Relaxed surfaces of Sn2GeO6 (Pbcn)

Miller indices refer to the conventional cell with roughly a = 4.6 Å, b = 16.8 Å, c = 5.1 Å. A slab's termination, or an adsorbate's site, needn't be the most stable one. Unless it was free, the lattice is the bulk crystal's, which may come from another functional.

A (010) slab (4 Ge, 24 O and 8 Sn atoms), relaxed in r2SCAN+rVV10 with the first 16 atoms held:
36
Lattice="4.5763 0 0 0 5.0757 0 0 0 29.908" pbc="T T F"
O 3.457 0.463 11.525
O 1.119 2.075 11.525
O 3.457 3.001 12.873
O 1.119 4.613 12.873
Sn 0 1.269 13.113
Ge 2.288 3.807 14.096
O 3.316 0.303 14.372
O 1.26 2.235 14.372
O 3.32 2.978 15.536
O 1.257 4.635 15.536
Sn 2.288 1.269 15.918
Sn 0 3.807 16.876
O 3.545 0.44 17.258
O 1.031 2.098 17.258
O 3.548 2.84 18.423
O 1.028 4.773 18.423
O 3.456 2.756 7.061
O 1.121 4.857 7.061
Sn 0 1.269 7.667
Sn 2.288 3.807 8.377
O 3.332 0.375 8.899
O 1.244 2.163 8.899
O 3.316 2.828 10.006
O 1.26 4.786 10.006
Ge 2.288 1.269 10.326
Sn 0 3.807 11.264
Ge 0 1.269 18.731
Sn 2.288 3.807 19.644
O 3.409 0.452 19.956
O 1.167 2.086 19.956
O 3.377 2.923 21.216
O 1.199 4.691 21.216
Sn 2.288 1.269 21.672
Ge 0 3.807 22.21
O 3.579 0.065 22.827
O 0.997 2.473 22.827

A (110) slab (12 Ge, 72 O and 24 Sn atoms), relaxed in r2SCAN+rVV10:
108
Lattice="5.0757 0 0 0 17.4049 0 0 0 27.0451" pbc="T T F"
O 2.908 6.749 6.606
O 4.706 15.451 6.606
O 0.218 5.593 6.673
O 2.32 14.296 6.673
Ge 1.329 6.752 7.257
Ge 1.208 15.454 7.257
O 0.705 8.367 7.397
O 1.833 17.069 7.397
Sn 3.838 5.697 8.012
Sn 3.775 14.4 8.012
O 4.383 1.434 8.252
O 3.231 10.137 8.252
O 2.088 2.741 8.63
O 0.45 11.444 8.63
Sn 1.138 0.924 8.69
Sn 1.399 9.627 8.69
O 1.943 5.685 8.791
O 0.595 14.387 8.791
O 4.5 4.021 8.901
O 3.114 12.723 8.901
O 4.598 6.813 9.434
O 3.016 15.516 9.434
Ge 3.703 2.436 9.559
Ge 3.911 11.138 9.559
Sn 1.178 4.178 9.919
Sn 1.36 12.88 9.919
O 2.134 8.449 10.21
O 0.404 17.152 10.21
O 2.733 0.901 10.34
O 4.88 9.603 10.34
O 0.253 2.394 10.65
O 2.285 11.097 10.65
O 2.884 3.556 10.9
O 4.729 12.259 10.9
Sn 3.883 7.774 10.972
Sn 3.731 16.477 10.972
O 0.429 5.103 11.573
O 2.109 13.805 11.573
Sn 1.152 0.859 11.788
Sn 1.386 9.561 11.788
O 2.832 6.262 11.913
O 4.782 14.964 11.913
O 0.458 7.727 12.214
O 2.08 16.429 12.214
Sn 3.771 4.469 12.462
Sn 3.843 13.171 12.462
O 4.463 0.356 12.622
O 3.15 9.058 12.622
Ge 1.25 6.227 12.945
Ge 1.288 14.929 12.945
O 2.212 1.826 13.169
O 0.326 10.529 13.169
O 4.626 2.892 13.413
O 2.988 11.595 13.413
O 2.088 4.607 13.632
O 0.45 13.31 13.632
O 4.75 5.673 13.876
O 2.864 14.375 13.876
Ge 3.788 1.272 14.1
Ge 3.826 9.975 14.1
O 1.926 7.144 14.423
O 0.612 15.846 14.423
Sn 1.233 3.03 14.583
Sn 1.305 11.733 14.583
O 4.618 8.475 14.831
O 2.995 17.178 14.831
O 0.294 1.238 15.132
O 2.244 9.94 15.132
Sn 3.69 6.64 15.257
Sn 3.924 15.343 15.257
O 2.967 2.396 15.472
O 4.647 11.099 15.472
O 0.346 3.943 16.145
Sn 1.193 8.428 16.074
O 2.192 12.645 16.145
Sn 1.345 17.13 16.074
O 2.79 5.105 16.395
O 4.823 13.808 16.395
O 0.195 6.598 16.705
O 2.343 15.301 16.705
O 2.942 7.752 16.835
O 4.672 16.455 16.835
Sn 3.716 3.321 17.126
Sn 3.898 12.024 17.126
Ge 1.165 5.064 17.486
Ge 1.373 13.766 17.486
O 2.06 0.686 17.611
O 0.478 9.388 17.611
O 1.962 3.479 18.144
O 0.576 12.181 18.144
O 4.481 1.814 18.254
O 3.133 10.517 18.254
O 4.626 4.758 18.415
Sn 3.676 6.575 18.355
O 2.988 13.46 18.415
Sn 3.937 15.277 18.355
O 1.845 6.065 18.793
O 0.693 14.767 18.793
Sn 1.301 1.802 19.033
Sn 1.237 10.504 19.033
O 4.371 7.835 19.648
O 3.243 16.537 19.648
Ge 3.867 0.747 19.788
Ge 3.746 9.45 19.788
O 0.37 0.75 20.439
O 2.756 1.906 20.372
O 2.168 9.453 20.439
O 4.857 10.608 20.372

A (130) slab (12 Ge, 72 O and 24 Sn atoms), relaxed in r2SCAN+rVV10:
108
Lattice="5.0757 0 0 0 21.6904 0 0 0 23.9522" pbc="T T F"
O 0.223 5.906 7.238
O 2.249 9.44 7.228
O 2.314 16.751 7.238
O 0.289 20.285 7.228
O 2.234 2.492 7.279
O 0.303 13.337 7.279
O 4.537 10.446 7.853
O 3.077 21.292 7.853
Sn 3.775 1.475 7.955
O 4.816 3.241 7.959
Sn 3.786 4.997 8.044
O 2.866 6.932 7.983
Sn 3.838 12.32 7.955
O 2.798 14.086 7.959
Sn 3.828 15.842 8.044
O 4.747 17.777 7.983
Ge 3.555 8.65 8.105
Ge 4.058 19.495 8.105
O 0.494 1.05 8.773
O 0.136 8.252 8.758
O 2.044 11.896 8.773
O 2.402 19.097 8.758
Ge 1.322 2.805 8.893
O 2.037 4.535 8.884
Sn 1.176 10.076 8.855
Ge 1.216 13.65 8.893
O 0.501 15.381 8.884
Sn 1.362 20.922 8.855
Sn 1.132 6.45 8.961
Sn 1.406 17.295 8.961
O 2.859 1.974 9.698
O 2.816 9.128 9.696
O 4.754 12.819 9.698
O 4.798 19.973 9.696
O 4.553 5.562 9.853
O 3.06 16.407 9.853
O 0.463 3.042 10.626
O 2.075 13.887 10.626
O 2.148 6.624 10.763
O 0.379 10.314 10.764
O 0.39 17.469 10.763
O 2.159 21.159 10.764
O 4.829 0.424 11.523
Sn 3.834 2.19 11.458
Ge 3.738 5.819 11.491
O 4.555 7.583 11.502
Sn 3.749 9.43 11.455
O 2.784 11.269 11.523
Sn 3.779 13.035 11.458
Ge 3.876 16.665 11.491
O 3.059 18.428 11.502
Sn 3.864 20.275 11.455
O 2.983 4.125 11.551
O 4.63 14.97 11.551
O 2.093 1.668 12.402
O 0.246 5.369 12.43
O 2.017 9.055 12.45
O 0.445 12.513 12.402
O 2.291 16.215 12.43
O 0.521 19.9 12.45
Sn 1.241 3.603 12.495
Sn 1.211 7.208 12.498
Ge 1.2 10.819 12.461
Sn 1.296 14.449 12.495
Sn 1.326 18.054 12.498
Ge 1.338 21.664 12.461
O 2.917 6.325 13.188
O 4.686 10.014 13.189
O 4.697 17.17 13.188
O 2.927 20.859 13.189
O 4.613 2.751 13.326
O 3.001 13.596 13.326
O 0.522 0.231 14.099
O 2.015 11.076 14.099
O 2.216 3.819 14.254
O 0.278 7.51 14.256
O 0.321 14.664 14.254
O 2.26 18.356 14.256
Sn 3.67 10.188 14.991
Sn 3.944 21.034 14.991
O 3.039 1.258 15.068
Ge 3.753 2.989 15.059
Sn 3.714 6.562 15.098
O 4.575 12.103 15.068
Ge 3.86 13.834 15.059
Sn 3.9 17.407 15.098
O 4.581 4.743 15.179
O 2.674 8.387 15.194
O 3.032 15.588 15.179
O 4.939 19.232 15.194
Ge 1.018 7.988 15.847
Ge 1.52 18.834 15.847
Sn 1.29 0.797 15.908
Sn 1.248 11.642 15.908
O 0.26 2.552 15.993
Sn 1.301 4.318 15.997
O 0.329 9.707 15.97
O 2.278 13.397 15.993
Sn 1.237 15.163 15.997
O 2.209 20.552 15.97
O 1.999 6.192 16.099
O 0.539 17.037 16.099
O 2.841 3.302 16.673
O 4.786 7.199 16.724
O 2.761 10.732 16.715
O 4.772 14.147 16.673
O 2.827 18.044 16.724
O 4.852 21.578 16.715

A (131) slab (16 Ge, 96 O and 32 Sn atoms), relaxed in r2SCAN+rVV10:
144
Lattice="6.8341 0 0 2.3591 19.6458 0 0 0 25.6462" pbc="T T F"
O 3.216 1.354 7.331
O 6.288 7.687 7.274
O 2.424 14.323 7.262
O 3.373 7.581 7.444
O 0.559 1.054 7.51
O 7.611 18.595 7.568
O 1.21 5.59 7.715
O 4.57 12.044 7.712
O 6.502 13.868 7.674
O 5.215 5.182 8.135
Sn 4.829 8.746 8.148
O 8.203 11.724 8.149
Sn 3.123 5.756 8.188
O 4.566 18.142 8.199
Sn 2.601 18.869 8.22
Ge 1.812 2.112 8.265
O 3.079 3.632 8.334
O 6.259 10.253 8.308
Ge 6.25 12.24 8.288
Sn 7.841 15.211 8.316
Ge 6.732 6.475 8.528
O 2.602 16.712 8.52
Sn 6.139 19.51 8.52
Sn 3.03 12.959 8.554
Sn 5.075 3.211 8.743
Sn 1.356 9.769 8.738
O 7.192 3.187 9.006
Ge 4.36 16.362 8.956
O 6.301 16.381 9.032
O 3.367 9.858 9.091
O 1.201 7.862 9.272
O 4.292 14.576 9.345
O 5.089 1.309 9.408
O 5.396 7.529 9.65
O 2.296 1.064 9.681
O 8.463 14.131 9.906
O 6.176 12.458 10.111
O 3.151 5.885 10.214
O 2.398 19.124 10.22
O 7.175 5.766 10.348
O 3.493 12.175 10.485
O 6.618 18.886 10.468
O 5.018 3.859 10.68
O 1.437 10.366 10.691
O 4.416 16.93 10.676
Sn 7.088 3.872 11.03
Ge 5.527 0.592 11.102
Sn 1.737 7.142 11.089
O 5.167 10.012 11.134
Ge 3.313 10.413 11.056
Sn 4.811 13.685 11.145
Sn 6.421 16.998 11.115
O 2.283 3.479 11.205
O 8.365 16.454 11.239
O 3.205 8.509 11.431
O 6.914 1.82 11.451
O 6.386 14.943 11.521
Sn 2.111 1.415 11.639
Ge 3.625 4.725 11.612
Sn 5.166 7.958 11.575
Sn 6.698 11.241 11.659
Ge 8.255 14.524 11.666
Sn 2.919 17.845 11.7
O 4.153 1.446 12.031
O 7.135 8.093 12.127
O 3.286 14.609 12.075
O 4.938 6.048 12.172
O 8.049 12.756 12.227
O 4.367 19.181 12.372
O 2.319 5.831 12.551
O 8.349 19.079 12.567
O 5.353 12.451 12.736
O 3.135 10.723 12.911
O 6.973 4.095 13.079
O 6.169 17.343 13.095
O 4.121 3.993 13.274
O 7.273 10.418 13.42
O 8.187 15.081 13.519
O 3.55 17.126 13.474
O 1.976 2.082 13.616
O 5.202 8.565 13.571
Sn 5.569 5.329 13.946
Sn 4.018 2.113 14.008
Ge 7.067 8.65 13.98
Sn 1.79 11.933 13.987
Ge 4.863 18.449 14.035
O 2.102 8.231 14.125
Sn 3.322 15.216 14.071
O 6.049 1.708 14.196
O 5.283 14.665 14.215
O 3.846 0.049 14.441
O 6.957 6.72 14.407
Ge 0.602 2.937 14.544
Sn 2.067 6.176 14.531
Sn 3.677 9.489 14.501
O 3.321 13.162 14.512
Ge 5.175 12.761 14.59
Sn 6.751 16.032 14.557
Sn 8.234 19.301 14.616
O 4.072 6.244 14.971
O 7.051 12.808 14.955
O 3.47 19.314 14.966
O 1.87 4.288 15.178
O 4.995 10.999 15.161
O 8.147 17.408 15.298
O 6.09 4.05 15.426
O 5.337 17.289 15.432
O 2.312 10.716 15.535
O 6.859 9.043 15.74
O 3.833 2.464 15.965
O 3.092 15.645 15.997
O 1.04 2.219 16.238
O 4.196 8.598 16.301
O 7.287 15.312 16.374
O 5.771 0.341 16.64
O 2.187 6.793 16.614
O 5.121 13.316 16.555
Ge 4.128 6.812 16.691
Sn 1.054 0.317 16.903
Sn 7.132 13.405 16.908
Sn 2.349 3.664 17.126
O 5.886 6.462 17.126
Sn 5.458 10.215 17.092
Ge 8.59 16.699 17.119
Sn 7.481 7.963 17.33
O 2.229 12.921 17.338
O 5.409 19.542 17.312
Ge 4.316 1.416 17.381
Sn 5.887 4.305 17.426
O 3.922 5.032 17.448
Ge 2.238 10.934 17.358
O 7.119 11.45 17.498
Sn 3.659 14.428 17.498
Sn 5.365 17.418 17.459
O 3.273 17.992 17.511
O 3.918 11.129 17.934
O 7.278 17.584 17.931
O 1.986 9.306 17.972
O 5.57 2.474 18.136
O 0.877 4.579 18.078
O 5.115 15.593 18.202
O 2.913 2.174 18.315
O 6.064 8.851 18.385
O 2.2 15.486 18.373

A (021) slab (12 Ge, 72 O and 24 Sn atoms), relaxed in r2SCAN+rVV10 with the first 36 atoms held:
108
Lattice="4.5763 0 0 0 19.6224 0 0 0 26.1086" pbc="T T F"
O 3.545 3.244 11.519
Ge 0 4.905 11.484
O 1.169 6.369 11.541
O 3.32 13.056 11.519
Ge 2.288 14.717 11.484
O 1.119 16.18 11.541
O 3.408 8.001 11.636
O 3.457 17.813 11.636
O 1.257 1.315 11.657
Ge 0 9.465 11.693
O 1.031 11.126 11.657
Ge 2.288 19.277 11.693
O 3.316 0.703 12.895
Sn 2.288 2.526 12.922
O 1.031 4.102 12.938
O 3.548 10.514 12.895
Sn 0 12.337 12.922
O 1.257 13.913 12.938
O 3.548 5.483 12.971
O 1.169 8.835 13.015
O 3.316 15.294 12.971
O 1.119 18.647 13.015
Sn 2.288 7.059 13.147
Sn 0 16.871 13.147
Sn 0 0.126 14.373
Sn 2.288 9.937 14.373
O 1.26 1.703 14.549
O 3.408 8.161 14.505
O 1.028 11.514 14.549
O 3.457 17.972 14.505
O 3.32 3.084 14.582
Sn 0 4.659 14.598
O 1.028 6.483 14.625
O 3.545 12.895 14.582
Sn 2.288 14.47 14.598
O 1.26 16.294 14.625
O 3.543 1.005 6.886
O 3.322 10.817 6.886
O 1.15 3.56 7.059
O 0.554 8.371 7.051
O 1.138 13.371 7.059
O 1.734 18.182 7.051
O 3.418 5.547 7.212
O 3.446 15.358 7.212
Ge 0.025 2.288 7.421
Ge 2.263 12.099 7.421
Ge 4.372 6.906 7.686
Ge 2.493 16.717 7.686
Sn 4.372 9.762 8.362
Sn 2.492 19.573 8.362
O 1.02 1.343 8.621
Sn 2.245 4.512 8.585
O 3.256 8.024 8.591
O 1.268 11.154 8.621
Sn 0.043 14.324 8.585
O 3.609 17.835 8.591
O 3.519 2.943 8.715
O 1.126 6.24 8.699
O 3.345 12.754 8.715
O 1.162 16.051 8.699
O 3.385 5.569 10.127
Sn 2.206 7.338 10.105
O 3.479 15.38 10.127
Sn 0.083 17.149 10.105
O 3.335 0.508 10.178
O 1.043 3.879 10.222
O 0.905 8.871 10.156
O 3.529 10.319 10.178
O 1.246 13.69 10.222
O 1.383 18.683 10.156
Sn 0.021 2.051 10.302
Sn 2.267 11.862 10.302
Ge 4.564 7.519 15.796
Ge 2.301 17.33 15.796
O 3.522 5.863 15.892
O 1.152 8.973 15.88
O 3.342 15.674 15.892
O 1.137 18.784 15.88
O 3.594 0.859 16.009
Ge 2.371 2.266 15.985
O 1.256 3.913 16.043
O 3.27 10.67 16.009
Ge 4.494 12.077 15.985
O 1.032 13.724 16.043
O 3.332 3.354 17.233
O 1.035 6.68 17.209
O 3.533 13.165 17.233
O 1.253 16.492 17.209
O 1.404 1.524 17.339
O 3.592 8.225 17.302
O 0.884 11.335 17.339
O 3.273 18.037 17.302
Sn 2.316 5.141 17.409
Sn 4.548 14.952 17.409
Sn 2.13 9.629 17.592
Sn 0.159 19.441 17.592
Sn 0.227 2.743 18.416
Sn 2.061 12.554 18.416
Sn 0 7.28 18.804
Sn 2.288 17.091 18.804
O 1.17 4.327 18.925
O 1.119 14.138 18.925
O 3.98 1.082 18.997
O 2.885 10.893 18.997
O 3.234 5.94 19.077
O 3.63 15.751 19.077
O 1.253 8.682 19.208
O 1.036 18.494 19.208

A (121) slab (16 Ge, 96 O and 32 Sn atoms), relaxed in r2SCAN+rVV10:
144
Lattice="6.8341 0 0 -0.7053 18.1162 0 0 0 28.2024" pbc="T T F"
O -0.369 16.327 7.086
O 3.701 16.523 7.406
O 6.761 0.792 7.691
O 1.661 14.298 7.786
Ge 5.206 17.335 7.794
O 3.174 10.225 8.192
O 3.659 1.118 8.342
Sn 1.767 0.631 8.424
Sn 3.425 14.8 8.441
O 5.342 14.005 8.48
O 0.412 9.861 8.654
Sn 0.173 15.248 8.653
O 5.306 8.05 8.973
Sn 1.765 11.278 9.094
O 3.367 12.744 9.137
O 1.345 16.947 9.227
O 0.081 3.678 9.259
O 2.098 7.802 9.447
O 3.963 3.797 9.495
Ge 0.15 8.352 9.514
O 5.449 16.755 9.496
Ge 5.116 12.445 9.578
O 0.226 12.535 9.642
Sn 3.759 9.068 9.681
O 0.158 6.394 9.837
Sn 5.513 4.959 9.913
O 1.798 1.747 10.095
Sn 3.925 1.925 10.248
O 5.054 10.759 10.214
Sn 2.089 5.963 10.339
O 3.158 15.403 10.34
O 5.935 1.427 10.555
O 4.079 6.198 10.713
O 0.551 15.15 10.665
Ge 0.44 2.771 10.789
O 2.362 10.455 10.834
Ge 1.769 16.659 11.026
O 3.107 17.961 11.029
O 1.807 4.197 11.19
O 5.161 13.314 11.17
O 0.064 8.835 11.283
Sn 5.116 17.579 11.325
O 6.026 3.969 11.61
Sn 0.315 13.444 11.648
O 4.206 8.636 11.713
O 0.353 17.656 11.732
O 2.268 12.957 11.818
Sn 3.67 14.408 12.023
Sn 5.535 10.196 12.136
O 2.142 6.876 12.174
O 3.808 2.332 12.328
O 0.277 11.492 12.313
Ge 4.011 6.987 12.543
Ge 2.149 11.123 12.511
O 5.077 15.858 12.455
O 0.992 2.301 12.599
O 2.242 15.769 12.647
O 5.866 6.607 12.691
O 4.012 11.272 12.888
Sn 2.451 3.741 13.044
Sn 0.582 7.877 13
O 5.724 0.43 13.189
O 3.898 5.165 13.204
O 1.928 9.47 13.329
Sn 5.861 4.657 13.459
O 0.046 14.15 13.513
Sn 0.936 0.518 13.577
O 2.964 0.16 13.834
Ge 4.329 1.427 13.929
O 1.004 4.869 13.942
O 6.073 9.244 13.887
O 4.284 13.993 13.9
O 5.615 2.847 14.302
O 3.826 7.597 14.315
O 2.061 11.972 14.26
Ge 5.57 15.414 14.273
O 0.1 16.681 14.368
Sn 2.129 16.323 14.626
O 3.019 2.691 14.689
Sn 4.037 12.184 14.743
O 1.136 7.371 14.874
O 6.001 11.676 14.998
O 4.174 16.411 15.014
Sn 2.482 8.964 15.202
Sn 0.613 13.1 15.158
O 5.886 5.569 15.315
O 4.032 10.234 15.511
O 0.822 1.072 15.556
O 2.073 14.54 15.603
O 4.822 0.983 15.748
Ge 0.915 5.718 15.691
Ge 5.888 9.854 15.659
O 2.788 5.349 15.889
O 6.09 14.509 15.874
O 0.922 9.965 16.028
Sn 4.364 6.645 16.066
Sn 6.229 2.433 16.18
O 0.797 3.884 16.384
O 5.692 8.205 16.489
O 2.006 17.301 16.47
Sn 2.75 3.397 16.554
O 3.872 12.872 16.592
O 3 8.005 16.919
Sn 4.078 17.378 16.878
O 4.737 3.527 17.033
O 1.257 12.644 17.013
Ge 1.296 0.182 17.176
O 6.086 16.997 17.173
O 0.703 6.386 17.368
Ge 2.624 14.07 17.413
O 2.513 1.691 17.537
O 5.82 10.643 17.489
O 3.963 15.414 17.647
O 6.74 1.437 17.862
Sn 0.975 10.878 17.863
O 4.844 6.082 17.988
Sn 5.974 14.916 17.954
O 1.266 15.094 18.108
Sn 4.385 11.882 18.289
O 2.907 10.447 18.366
Sn 6.139 7.773 18.521
O 2.839 4.306 18.561
Ge 4.782 4.396 18.624
O 4.449 0.086 18.707
Ge 2.914 8.489 18.688
O 5.935 13.044 18.708
O 0.967 9.038 18.756
O 2.984 13.163 18.943
O 1.014 18.01 18.975
O 6.532 4.097 19.065
Sn 1.3 5.562 19.109
O 4.592 8.791 19.229
Sn 2.891 1.593 19.549
O 2.652 6.98 19.548
O 4.556 2.836 19.722
Sn 6.473 2.041 19.761
Sn 1.297 16.21 19.778
O -0.594 15.722 19.861
O -0.11 6.616 20.011
O 1.403 2.542 20.416
Ge 3.987 17.622 20.409
O 3.137 16.049 20.512
O 6.198 0.317 20.797
O 3.433 0.514 21.116

A (031) slab (12 Ge, 72 O and 24 Sn atoms), relaxed in r2SCAN+rVV10:
108
Lattice="4.5763 0 0 0 22.6683 0 0 0 25.2711" pbc="T T F"
O 0.616 13.295 6.979
O 0.462 21.2 6.971
O 0.726 6.014 7.129
O 3.496 10.581 7.642
O 3.389 17.989 7.606
O 3.364 2.79 7.744
O 1.35 16.288 7.788
Sn 4.47 4.351 7.861
O 1.264 8.62 7.916
Ge 4.458 11.971 7.912
Sn 4.341 19.607 7.914
O 1.371 1.357 8.037
Sn 0.158 14.835 8.235
Ge 0.259 7.257 8.389
Sn 0.1 22.59 8.352
O 3.394 13.264 8.647
O 3.44 5.831 8.716
O 3.218 20.987 8.821
O 1.233 11.533 9.019
O 1.336 3.894 9.15
Sn 2.35 9.754 9.167
Sn 2.291 17.33 9.221
O 1.263 19.187 9.156
Ge 2.322 2.249 9.292
O 3.651 8.226 9.526
O 3.593 15.815 9.646
O 3.481 0.851 9.704
O 1.072 6.748 9.947
O 1.03 14.355 10.019
O 1.033 21.815 10.014
Sn 2.367 5.259 10.294
Sn 2.317 12.811 10.26
Ge 2.249 20.417 10.268
O 3.411 3.505 10.417
O 3.322 18.804 10.405
O 3.47 11.106 10.51
O 1.166 1.866 10.867
O 1.111 9.513 10.925
O 1.074 16.922 10.876
Ge 0.025 15.324 11.286
Sn 4.575 0.192 11.439
Sn 0.051 7.772 11.369
O 3.444 13.88 11.597
O 3.301 21.287 11.585
O 3.385 6.227 11.739
O 1.272 19.894 11.793
Ge 0.064 10.736 11.931
O 1.211 12.218 11.853
Sn 0.01 18.328 11.913
Sn 0.073 3.192 11.985
O 1.319 4.794 11.984
O 3.566 16.557 12.267
O 3.593 9.164 12.373
O 3.476 1.516 12.539
O 1.188 14.932 12.732
O 1.305 7.284 12.898
O 1.278 22.56 13.004
Ge 2.352 5.713 13.34
O 3.608 11.654 13.287
Sn 2.361 13.257 13.286
O 3.499 4.231 13.418
Sn 2.298 20.789 13.358
O 1.097 10.222 13.532
O 3.56 19.222 13.478
O 1.155 2.568 13.674
O 1.012 17.83 13.686
Sn 2.287 16.256 13.833
Sn 2.339 8.676 13.903
Ge 2.313 1.125 13.985
O 3.399 6.936 14.346
O 3.454 14.582 14.404
O 3.363 22.195 14.395
O 1.182 5.343 14.761
O 1.123 12.944 14.854
O 1.034 20.313 14.866
Sn 0.029 3.638 15.011
Sn 0.078 11.19 14.977
Ge 4.537 18.699 15.003
O 3.318 2.093 15.252
O 3.36 9.701 15.324
O 3.321 17.302 15.257
O 1.305 0.634 15.625
O 1.193 15.598 15.567
O 1.363 8.222 15.746
Ge 0.034 14.2 15.979
Sn 0.002 21.787 16.05
Sn 0.062 6.695 16.104
O 3.625 12.554 16.121
O 3.551 19.93 16.116
O 3.521 4.916 16.252
O 0.93 18.129 16.45
O 1.106 3.184 16.624
O 1.152 10.618 16.555
Ge 2.547 9.192 16.882
Sn 2.388 16.527 16.919
Sn 2.446 1.613 17.036
O 3.659 15.092 17.234
Ge 2.17 4.477 17.359
O 3.552 7.828 17.355
Sn 2.182 12.098 17.41
Sn 2.053 19.51 17.357
O 3.638 0.161 17.483
O 1.076 13.658 17.527
O 1.208 5.867 17.629
O 1.101 21.127 17.665
O 3.014 10.435 18.143
O 2.904 3.154 18.292
O 2.751 17.916 18.3
